Relaxed structures: Fm-3m TiC(100) on F-43m GaP(110)

9 cells of TiC(100) on 4 of GaP(110), with [01-2] along [1-1-1]; the film is strained by +2.6% and −3.3% in the plane and +0.3% along its normal. The learned potential PET-MAD placed the film on the substrate, for up to three pairs of terminations. DFT then relaxed up to 6 Å on each side of the interface, with the rest of the substrate held and the rest of the film rigid, and the same atoms of each slab alone.

The interface (54 C, 40 Ga, 40 P and 54 Ti atoms), relaxed in r2SCAN+rVV10:
188
Lattice="7.6854 5.4344 0 -7.6854 5.4344 0 0 0 44.8" pbc="T T F"
P -0.006 1.202 7.255
P -3.849 6.637 7.255
P -0.006 6.637 7.255
P 3.837 6.637 7.255
Ga -1.927 2.338 7.855
Ga 1.916 2.338 7.855
Ga -1.927 7.773 7.855
Ga 1.915 7.773 7.855
Ga -0.001 0.001 9.304
Ga -3.843 5.435 9.304
Ga -0.001 5.435 9.304
Ga 3.842 5.435 9.304
P -5.766 4.078 9.39
P -1.923 4.078 9.39
P 1.919 4.078 9.39
P 5.762 4.078 9.39
P -0.001 1.336 11.281
Ga -1.92 2.704 11.319
Ga 1.922 2.704 11.319
P -3.843 6.77 11.281
P -0.001 6.77 11.281
P 3.842 6.77 11.281
Ga -1.92 8.138 11.319
Ga 1.922 8.138 11.319
Ga 0 0 13.217
P -5.764 4.076 13.217
P -1.921 4.076 13.217
P 1.921 4.076 13.217
P 5.764 4.076 13.217
Ga -3.843 5.434 13.217
Ga 0 5.434 13.217
Ga 3.843 5.434 13.217
P 0 1.359 15.139
Ga -1.921 2.717 15.139
Ga 1.921 2.717 15.139
P -3.843 6.793 15.139
P 0 6.793 15.139
P 3.843 6.793 15.139
Ga -1.921 8.152 15.139
Ga 1.921 8.152 15.139
Ga 0 0 17.06
P -5.764 4.076 17.06
P -1.921 4.076 17.06
P 1.921 4.076 17.06
P 5.764 4.076 17.06
Ga -3.843 5.434 17.06
Ga 0 5.434 17.06
Ga 3.843 5.434 17.06
P 0 1.359 18.981
Ga -1.921 2.717 18.981
Ga 1.921 2.717 18.981
P -3.843 6.793 18.981
P 0 6.793 18.981
P 3.843 6.793 18.981
Ga -1.921 8.152 18.981
Ga 1.921 8.152 18.981
P -5.762 4.079 20.857
P -1.974 4.114 20.868
P 1.937 4.101 20.899
Ga -0.029 5.407 20.889
Ga 3.867 5.406 20.871
Ga -3.863 5.494 20.942
Ga 0.009 10.858 20.888
P -1.9 9.488 20.96
P 0.014 1.546 22.65
Ga -2.002 2.698 22.706
Ga 1.802 8.058 22.686
Ga 2.006 2.755 22.818
P 3.789 6.79 22.756
P -0.07 6.684 22.855
P -3.796 6.808 22.928
Ga -1.877 8.181 22.961
P 1.68 9.54 24.375
Ga 0.203 0.446 24.628
Ga -4.032 5.177 24.659
Ga -0.141 5.28 24.741
Ga 3.872 5.609 24.741
P -2.023 3.804 24.768
P 2.014 4.069 24.832
P 5.986 4.344 24.814
C -2.048 3.015 26.415
C 0.512 1.165 26.536
C 2.215 3.583 26.585
C -1.207 9.606 26.578
C -4.572 4.851 26.74
C -0.326 5.464 26.74
C 3.916 6.05 26.696
C -2.902 7.226 26.741
Ti 0.104 3.278 26.83
Ti 6.046 6.329 26.821
C 1.383 7.804 26.805
Ti 1.014 9.876 26.849
Ti 4.359 3.855 26.863
Ti -2.49 5.2 26.897
Ti 1.772 5.791 26.889
Ti -5.007 6.91 26.861
Ti -0.756 7.519 26.875
Ti 3.463 8.145 26.85
C 0.084 3.3 28.849
Ti 0.511 1.177 28.944
C 4.356 3.914 28.889
C -2.47 5.119 28.923
C 1.803 5.714 28.913
Ti 3.935 6.025 28.95
C 6.067 6.332 28.854
C -5.049 6.936 28.881
C -0.77 7.541 28.905
C 3.522 8.144 28.881
C 0.939 9.948 28.899
Ti -2.052 3.015 28.983
Ti 2.217 3.614 28.965
Ti -4.597 4.824 28.97
Ti -0.339 5.416 28.964
Ti -2.898 7.245 28.981
Ti 1.368 7.847 28.977
Ti -1.192 9.65 28.96
C 0.512 1.197 31.056
C -2.041 3.008 31.05
Ti 0.091 3.303 31.096
C 2.219 3.611 31.053
Ti 4.36 3.917 31.095
C -4.609 4.824 31.073
Ti -2.473 5.127 31.1
C -0.334 5.424 31.071
Ti 1.796 5.728 31.097
C 3.936 6.03 31.063
Ti 6.068 6.328 31.095
Ti -5.038 6.934 31.099
C -2.901 7.236 31.077
Ti -0.764 7.536 31.099
C 1.375 7.838 31.08
Ti 3.503 8.138 31.099
C -1.197 9.655 31.056
Ti 0.944 9.957 31.095
Ti 0.516 1.199 33.239
Ti -2.046 3.01 33.239
C 0.089 3.311 33.247
Ti 2.224 3.614 33.239
C 4.359 3.914 33.247
Ti -4.607 4.822 33.239
C -2.473 5.122 33.247
Ti -0.338 5.425 33.239
C 1.797 5.726 33.247
Ti 3.932 6.029 33.239
C 6.067 6.33 33.247
C -5.034 6.933 33.247
Ti -2.9 7.237 33.239
C -0.765 7.537 33.247
Ti 1.37 7.841 33.239
C 3.505 8.141 33.247
Ti -1.192 9.652 33.239
C 0.943 9.953 33.247
C 0.515 1.198 35.403
C -2.047 3.009 35.403
Ti 0.089 3.312 35.385
C 2.223 3.613 35.403
Ti 4.359 3.916 35.385
C -4.609 4.821 35.403
Ti -2.473 5.123 35.385
C -0.339 5.424 35.403
Ti 1.797 5.727 35.385
C 3.931 6.028 35.403
Ti 6.067 6.331 35.385
Ti -5.034 6.935 35.385
C -2.901 7.236 35.403
Ti -0.765 7.539 35.385
C 1.369 7.84 35.403
Ti 3.505 8.143 35.385
C -1.193 9.651 35.403
Ti 0.943 9.954 35.385
Ti 0.517 1.198 37.477
Ti -2.045 3.009 37.477
Ti 2.225 3.613 37.477
Ti -4.607 4.821 37.477
Ti -0.337 5.425 37.477
Ti 3.933 6.028 37.477
Ti -2.899 7.236 37.477
Ti 1.371 7.84 37.477
Ti -1.191 9.651 37.477
C 0.09 3.312 37.579
C 4.359 3.916 37.579
C -2.472 5.124 37.579
C 1.798 5.728 37.579
C 6.067 6.331 37.579
C -5.034 6.935 37.579
C -0.764 7.539 37.579
C 3.505 8.143 37.579
C 0.943 9.954 37.579

The strained slab of Fm-3m TiC(100) alone (54 C and 54 Ti atoms), relaxed in r2SCAN+rVV10:
108
Lattice="7.6854 5.4344 0 -7.6854 5.4344 0 0 0 24" pbc="T T F"
C 0.506 1.209 6.56
C -2.056 3.021 6.56
C 2.213 3.624 6.56
C -4.618 4.832 6.56
C -0.348 5.436 6.56
C 3.921 6.04 6.56
C -2.91 7.247 6.56
C 1.36 7.851 6.56
C -1.202 9.663 6.56
Ti 0.079 3.322 6.662
Ti 4.348 3.925 6.662
Ti -2.483 5.133 6.662
Ti 1.787 5.737 6.662
Ti 6.056 6.341 6.662
Ti -5.045 6.945 6.662
Ti -0.775 7.548 6.662
Ti 3.495 8.152 6.662
Ti 0.933 9.964 6.662
C 0.078 3.322 8.741
C 4.348 3.925 8.741
C -2.483 5.133 8.741
C 1.786 5.737 8.741
C 6.056 6.341 8.741
C -5.045 6.945 8.741
C -0.775 7.548 8.741
C 3.494 8.152 8.741
C 0.932 9.964 8.741
Ti 0.506 1.208 8.772
Ti -2.056 3.02 8.772
Ti 2.213 3.624 8.772
Ti -4.618 4.831 8.772
Ti -0.348 5.435 8.772
Ti 3.921 6.039 8.772
Ti -2.91 7.247 8.772
Ti 1.36 7.851 8.772
Ti -1.202 9.662 8.772
C 0.506 1.208 10.907
C -2.056 3.019 10.907
Ti 0.079 3.321 10.922
C 2.213 3.623 10.907
Ti 4.349 3.925 10.922
C -4.618 4.831 10.907
Ti -2.483 5.133 10.922
C -0.348 5.435 10.907
Ti 1.787 5.737 10.922
C 3.921 6.039 10.907
Ti 6.056 6.34 10.922
Ti -5.045 6.944 10.922
C -2.91 7.246 10.907
Ti -0.775 7.548 10.922
C 1.36 7.85 10.907
Ti 3.495 8.152 10.922
C -1.202 9.661 10.907
Ti 0.933 9.963 10.922
Ti 0.506 1.208 13.079
Ti -2.056 3.02 13.079
C 0.079 3.32 13.087
Ti 2.214 3.624 13.079
C 4.348 3.924 13.087
Ti -4.618 4.831 13.079
C -2.483 5.132 13.087
Ti -0.348 5.435 13.079
C 1.787 5.736 13.087
Ti 3.922 6.039 13.079
C 6.056 6.339 13.087
C -5.045 6.943 13.087
Ti -2.91 7.247 13.079
C -0.775 7.547 13.087
Ti 1.36 7.85 13.079
C 3.495 8.151 13.087
Ti -1.202 9.662 13.079
C 0.933 9.962 13.087
C 0.505 1.207 15.243
C -2.057 3.019 15.243
Ti 0.079 3.322 15.225
C 2.213 3.623 15.243
Ti 4.349 3.926 15.225
C -4.619 4.83 15.243
Ti -2.483 5.133 15.225
C -0.349 5.434 15.243
Ti 1.787 5.737 15.225
C 3.92 6.038 15.243
Ti 6.056 6.341 15.225
Ti -5.045 6.945 15.225
C -2.911 7.246 15.243
Ti -0.775 7.548 15.225
C 1.359 7.849 15.243
Ti 3.495 8.152 15.225
C -1.203 9.661 15.243
Ti 0.933 9.964 15.225
Ti 0.506 1.208 17.317
Ti -2.055 3.019 17.317
Ti 2.214 3.623 17.317
Ti -4.617 4.83 17.317
Ti -0.348 5.434 17.317
Ti 3.922 6.038 17.317
Ti -2.909 7.246 17.317
Ti 1.36 7.85 17.317
Ti -1.202 9.661 17.317
C 0.079 3.322 17.419
C 4.349 3.926 17.419
C -2.483 5.133 17.419
C 1.787 5.737 17.419
C 6.057 6.341 17.419
C -5.044 6.945 17.419
C -0.775 7.549 17.419
C 3.495 8.153 17.419
C 0.933 9.964 17.419
